Relaxed structures: P63/mmc BN(0001) on P63/mmc K3As(0001)

16 cells of BN(0001) on 3 of K3As(0001), with [2-1-10] along [1-100]; the film is strained by −0.4% and −0.4% in the plane and +0.2% along its normal. The learned potential PET-MAD placed the film on the substrate, for up to three pairs of terminations. DFT then relaxed up to 6 Å on each side of the interface, with the rest of the substrate held and the rest of the film rigid, and the same atoms of each slab alone.

The interface (15 As, 96 B, 45 K and 96 N atoms), relaxed in r2SCAN+rVV10:
252
Lattice="0 9.9675 0 -8.6321 -4.9838 0 0 0 57.6" pbc="T T F"
K -8.626 -1.656 7.054
K -2.871 -1.656 7.054
K -5.748 3.327 7.054
K -5.749 0.001 8.811
As -2.884 1.655 8.806
K -8.626 4.985 8.811
K -2.871 4.985 8.811
As -5.761 6.639 8.806
As -0.006 6.639 8.806
K -2.879 -1.662 10.552
K -5.756 3.322 10.552
K -0.001 3.322 10.552
K -5.755 -3.323 12.236
K -2.877 1.661 12.236
K 0 6.645 12.236
As -2.877 -1.661 13.945
K -5.755 0 13.945
K 0 0 13.945
As -5.755 3.322 13.945
As 0 3.322 13.945
K -2.877 4.984 13.945
K -5.755 -3.323 15.654
K -2.877 1.661 15.654
K 0 6.645 15.654
K -2.877 -1.661 17.321
K -5.755 3.322 17.321
K 0 3.322 17.321
As -5.755 -3.323 19.03
K -5.755 0 19.03
K 0 0 19.03
As -2.877 1.661 19.03
K -2.877 4.984 19.03
As 0 6.645 19.03
K -2.877 -1.661 20.739
K -5.755 3.322 20.739
K 0 3.322 20.739
K -5.755 -3.323 22.406
K -2.877 1.661 22.406
K 0 6.645 22.406
As -2.877 -1.661 24.115
K -5.755 0 24.115
K 0 0 24.115
As -5.755 3.322 24.115
As 0 3.322 24.115
K -2.877 4.984 24.115
K -5.755 -3.323 25.824
K -2.877 1.661 25.824
K 0 6.645 25.824
K -8.504 -1.843 27.49
K -2.777 -1.46 27.489
K -5.972 3.308 27.491
K -2.874 4.987 28.608
As -2.85 1.706 29.222
As -5.727 6.609 29.221
As -0.043 6.651 29.22
K -5.751 0.003 29.38
K -8.627 -4.978 29.735
K -5.37 3.444 30.848
K -0.29 3.602 30.845
K -2.958 7.924 30.841
B -8.579 -4.939 33.977
B -6.421 -3.692 33.978
B -8.578 -2.45 33.996
N -7.141 -2.446 33.99
B -4.267 -2.447 33.996
B -6.421 -1.201 33.983
N -4.981 -1.2 33.983
B -2.102 -1.197 33.992
B -8.578 0.05 33.995
N -7.141 0.045 33.986
B -4.262 0.046 33.981
N -2.824 0.045 33.987
B -6.421 1.291 33.982
N -4.982 1.292 33.989
B -2.106 1.292 33.976
N -0.666 1.29 33.979
B -8.579 2.535 33.975
N -7.139 2.537 33.985
B -4.259 2.534 33.997
N -2.823 2.538 34.01
B -6.425 3.783 33.996
N -4.982 3.783 33.973
B -2.108 3.782 33.996
N -0.666 3.783 33.973
N -7.14 5.029 33.981
B -4.264 5.033 33.995
N -2.826 5.029 33.997
N -4.983 6.276 34.01
B -2.103 6.273 33.994
N -0.667 6.275 34.01
N -2.824 7.522 33.971
N -0.666 8.766 33.977
N -8.574 -4.937 37.273
N -6.416 -3.691 37.275
N -8.573 -2.446 37.272
B -7.135 -2.445 37.273
N -4.258 -2.447 37.273
N -6.415 -1.199 37.272
B -4.976 -1.2 37.273
N -2.099 -1.198 37.272
N -8.574 0.046 37.273
B -7.135 0.046 37.273
N -4.258 0.047 37.272
B -2.82 0.047 37.273
N -6.416 1.292 37.272
B -4.978 1.293 37.272
N -2.1 1.292 37.274
B -0.661 1.292 37.274
N -8.574 2.537 37.274
B -7.136 2.538 37.273
N -4.258 2.539 37.273
B -2.819 2.538 37.273
N -6.416 3.784 37.272
B -4.977 3.785 37.274
N -2.1 3.784 37.274
B -0.661 3.783 37.275
B -7.135 5.03 37.273
N -4.256 5.03 37.275
B -2.818 5.031 37.275
B -4.977 6.275 37.274
N -2.1 6.278 37.274
B -0.662 6.276 37.274
B -2.82 7.524 37.274
B -0.66 8.768 37.273
B -8.566 -4.929 40.583
B -6.409 -3.684 40.583
B -8.566 -2.438 40.583
N -7.128 -2.438 40.583
B -4.25 -2.438 40.583
B -6.409 -1.192 40.583
N -4.97 -1.192 40.583
B -2.092 -1.192 40.583
B -8.566 0.054 40.583
N -7.128 0.054 40.583
B -4.25 0.054 40.583
N -2.812 0.054 40.583
B -6.409 1.3 40.583
N -4.97 1.3 40.583
B -2.092 1.3 40.583
N -0.654 1.3 40.583
B -8.566 2.546 40.583
N -7.128 2.546 40.583
B -4.25 2.546 40.583
N -2.812 2.546 40.583
B -6.409 3.792 40.583
N -4.97 3.792 40.583
B -2.092 3.792 40.583
N -0.654 3.792 40.583
N -7.128 5.038 40.583
B -4.25 5.038 40.583
N -2.812 5.038 40.583
N -4.97 6.284 40.583
B -2.092 6.284 40.583
N -0.654 6.284 40.583
N -2.812 7.53 40.583
N -0.654 8.776 40.583
N -8.566 -4.929 43.825
N -6.409 -3.684 43.825
N -8.566 -2.438 43.825
B -7.128 -2.438 43.825
N -4.25 -2.438 43.825
N -6.409 -1.192 43.825
B -4.97 -1.192 43.825
N -2.092 -1.192 43.825
N -8.566 0.054 43.825
B -7.128 0.054 43.825
N -4.25 0.054 43.825
B -2.812 0.054 43.825
N -6.409 1.3 43.825
B -4.97 1.3 43.825
N -2.092 1.3 43.825
B -0.654 1.3 43.825
N -8.566 2.546 43.825
B -7.128 2.546 43.825
N -4.25 2.546 43.825
B -2.812 2.546 43.825
N -6.409 3.792 43.825
B -4.97 3.792 43.825
N -2.092 3.792 43.825
B -0.654 3.792 43.825
B -7.128 5.038 43.825
N -4.25 5.038 43.825
B -2.812 5.038 43.825
B -4.97 6.284 43.825
N -2.092 6.284 43.825
B -0.654 6.284 43.825
B -2.812 7.53 43.825
B -0.654 8.776 43.825
B -8.567 -4.933 47.176
B -6.409 -3.687 47.176
B -8.567 -2.441 47.176
N -7.127 -2.442 47.177
B -4.25 -2.441 47.176
B -6.409 -1.195 47.176
N -4.969 -1.196 47.177
B -2.092 -1.195 47.176
B -8.567 0.051 47.176
N -7.127 0.05 47.177
B -4.25 0.051 47.176
N -2.811 0.05 47.177
B -6.409 1.297 47.176
N -4.969 1.296 47.177
B -2.092 1.297 47.176
N -0.653 1.296 47.177
B -8.567 2.543 47.176
N -7.127 2.542 47.177
B -4.25 2.543 47.176
N -2.811 2.542 47.177
B -6.409 3.789 47.176
N -4.969 3.788 47.177
B -2.092 3.789 47.176
N -0.653 3.788 47.177
N -7.127 5.034 47.177
B -4.25 5.035 47.176
N -2.811 5.034 47.177
N -4.969 6.28 47.177
B -2.092 6.28 47.176
N -0.653 6.28 47.177
N -2.811 7.526 47.177
N -0.653 8.772 47.177
N -8.555 -4.938 50.502
N -6.396 -3.692 50.502
N -8.555 -2.446 50.502
B -7.115 -2.446 50.504
N -4.239 -2.446 50.502
N -6.396 -1.2 50.502
B -4.957 -1.2 50.504
N -2.08 -1.2 50.502
N -8.555 0.046 50.502
B -7.115 0.046 50.504
N -4.239 0.046 50.502
B -2.799 0.046 50.504
N -6.396 1.291 50.502
B -4.957 1.291 50.504
N -2.08 1.292 50.502
B -0.641 1.291 50.504
N -8.555 2.538 50.502
B -7.115 2.537 50.504
N -4.239 2.538 50.502
B -2.799 2.537 50.504
N -6.396 3.783 50.502
B -4.957 3.783 50.504
N -2.08 3.783 50.502
B -0.641 3.783 50.504
B -7.115 5.029 50.504
N -4.239 5.029 50.502
B -2.799 5.029 50.504
B -4.957 6.275 50.504
N -2.08 6.275 50.502
B -0.641 6.275 50.504
B -2.799 7.521 50.504
B -0.641 8.767 50.504

The strained slab of P63/mmc BN(0001) alone (96 B and 96 N atoms), relaxed in r2SCAN+rVV10:
192
Lattice="0 9.9675 0 -8.6321 -4.9838 0 0 0 30.24" pbc="T T F"
B -8.555 -4.92 6.818
B -6.397 -3.674 6.819
B -8.555 -2.428 6.819
N -7.117 -2.429 6.819
B -4.239 -2.429 6.819
B -6.397 -1.182 6.819
N -4.958 -1.182 6.819
B -2.081 -1.182 6.818
B -8.555 0.064 6.82
N -7.116 0.064 6.819
B -4.239 0.064 6.819
N -2.8 0.064 6.819
B -6.397 1.31 6.819
N -4.959 1.31 6.819
B -2.081 1.31 6.819
N -0.643 1.309 6.819
B -8.555 2.556 6.819
N -7.116 2.556 6.819
B -4.239 2.556 6.818
N -2.8 2.556 6.819
B -6.397 3.802 6.819
N -4.958 3.802 6.819
B -2.081 3.802 6.819
N -0.642 3.802 6.819
N -7.117 5.047 6.819
B -4.239 5.048 6.819
N -2.8 5.048 6.819
N -4.958 6.293 6.819
B -2.081 6.293 6.818
N -0.642 6.294 6.819
N -2.8 7.539 6.819
N -0.642 8.785 6.819
B -7.125 0.054 10.149
B -4.967 1.3 10.15
B -7.124 2.546 10.15
B -4.966 3.792 10.15
B -0.65 3.791 10.15
B -0.65 6.283 10.15
N -8.563 -4.931 10.15
N -6.405 -3.684 10.15
N -8.563 -2.438 10.15
B -7.124 -2.439 10.15
N -4.247 -2.438 10.15
N -6.406 -1.192 10.151
B -4.967 -1.192 10.15
N -2.089 -1.193 10.15
N -8.564 0.054 10.151
N -4.248 0.054 10.15
B -2.809 0.053 10.151
N -6.406 1.299 10.151
N -2.089 1.3 10.15
B -0.65 1.299 10.15
N -8.563 2.546 10.15
N -4.248 2.545 10.15
B -2.809 2.546 10.151
N -6.405 3.791 10.15
N -2.089 3.791 10.15
B -7.125 5.037 10.15
N -4.247 5.037 10.15
B -2.808 5.037 10.15
B -4.966 6.283 10.15
N -2.089 6.283 10.15
B -2.808 7.529 10.151
B -0.65 8.775 10.15
B -8.565 -4.917 13.501
B -6.407 -3.671 13.501
B -8.565 -2.425 13.501
N -7.126 -2.425 13.501
B -4.249 -2.425 13.501
B -6.407 -1.179 13.501
N -4.968 -1.179 13.501
B -2.091 -1.179 13.501
B -8.565 0.067 13.501
N -7.126 0.067 13.501
B -4.249 0.067 13.501
N -2.81 0.067 13.501
B -6.407 1.313 13.501
N -4.968 1.313 13.501
B -2.091 1.313 13.501
N -0.652 1.313 13.501
B -8.565 2.559 13.501
N -7.126 2.559 13.501
B -4.249 2.559 13.501
N -2.81 2.559 13.501
B -6.407 3.805 13.501
N -4.968 3.805 13.501
B -2.091 3.805 13.501
N -0.652 3.805 13.501
N -7.126 5.051 13.501
B -4.249 5.051 13.501
N -2.81 5.051 13.501
N -4.968 6.297 13.501
B -2.091 6.297 13.501
N -0.652 6.297 13.501
N -2.81 7.543 13.501
N -0.652 8.789 13.501
N -8.565 -4.917 16.743
N -6.407 -3.671 16.743
N -8.565 -2.425 16.743
B -7.126 -2.425 16.743
N -4.249 -2.425 16.743
N -6.407 -1.179 16.743
B -4.968 -1.179 16.743
N -2.091 -1.179 16.743
N -8.565 0.067 16.743
B -7.126 0.067 16.743
N -4.249 0.067 16.743
B -2.81 0.067 16.743
N -6.407 1.313 16.743
B -4.968 1.313 16.743
N -2.091 1.313 16.743
B -0.652 1.313 16.743
N -8.565 2.559 16.743
B -7.126 2.559 16.743
N -4.249 2.559 16.743
B -2.81 2.559 16.743
N -6.407 3.805 16.743
B -4.968 3.805 16.743
N -2.091 3.805 16.743
B -0.652 3.805 16.743
B -7.126 5.051 16.743
N -4.249 5.051 16.743
B -2.81 5.051 16.743
B -4.968 6.297 16.743
N -2.091 6.297 16.743
B -0.652 6.297 16.743
B -2.81 7.543 16.743
B -0.652 8.789 16.743
B -8.565 -4.92 20.094
B -6.407 -3.674 20.094
B -8.565 -2.428 20.094
N -7.126 -2.429 20.095
B -4.249 -2.428 20.094
B -6.407 -1.182 20.094
N -4.968 -1.183 20.095
B -2.091 -1.182 20.094
B -8.565 0.064 20.094
N -7.126 0.063 20.095
B -4.249 0.064 20.094
N -2.81 0.063 20.095
B -6.407 1.31 20.094
N -4.968 1.309 20.095
B -2.091 1.31 20.094
N -0.651 1.309 20.095
B -8.565 2.556 20.094
N -7.126 2.555 20.095
B -4.249 2.556 20.094
N -2.81 2.555 20.095
B -6.407 3.802 20.094
N -4.968 3.801 20.095
B -2.091 3.802 20.094
N -0.651 3.801 20.095
N -7.126 5.047 20.095
B -4.249 5.048 20.094
N -2.81 5.047 20.095
N -4.968 6.293 20.095
B -2.091 6.293 20.094
N -0.651 6.293 20.095
N -2.81 7.539 20.095
N -0.651 8.785 20.095
N -8.553 -4.925 23.42
N -6.395 -3.679 23.42
N -8.553 -2.433 23.42
B -7.114 -2.433 23.422
N -4.237 -2.433 23.42
N -6.395 -1.187 23.42
B -4.956 -1.188 23.422
N -2.079 -1.187 23.42
N -8.553 0.059 23.42
B -7.114 0.059 23.422
N -4.237 0.059 23.42
B -2.798 0.058 23.422
N -6.395 1.305 23.42
B -4.956 1.304 23.422
N -2.079 1.304 23.42
B -0.64 1.304 23.422
N -8.553 2.551 23.42
B -7.114 2.55 23.422
N -4.237 2.55 23.42
B -2.798 2.55 23.422
N -6.395 3.796 23.42
B -4.956 3.796 23.422
N -2.079 3.796 23.42
B -0.64 3.796 23.422
B -7.114 5.042 23.422
N -4.237 5.042 23.42
B -2.798 5.042 23.422
B -4.956 6.288 23.422
N -2.079 6.288 23.42
B -0.64 6.288 23.422
B -2.798 7.534 23.422
B -0.64 8.78 23.422
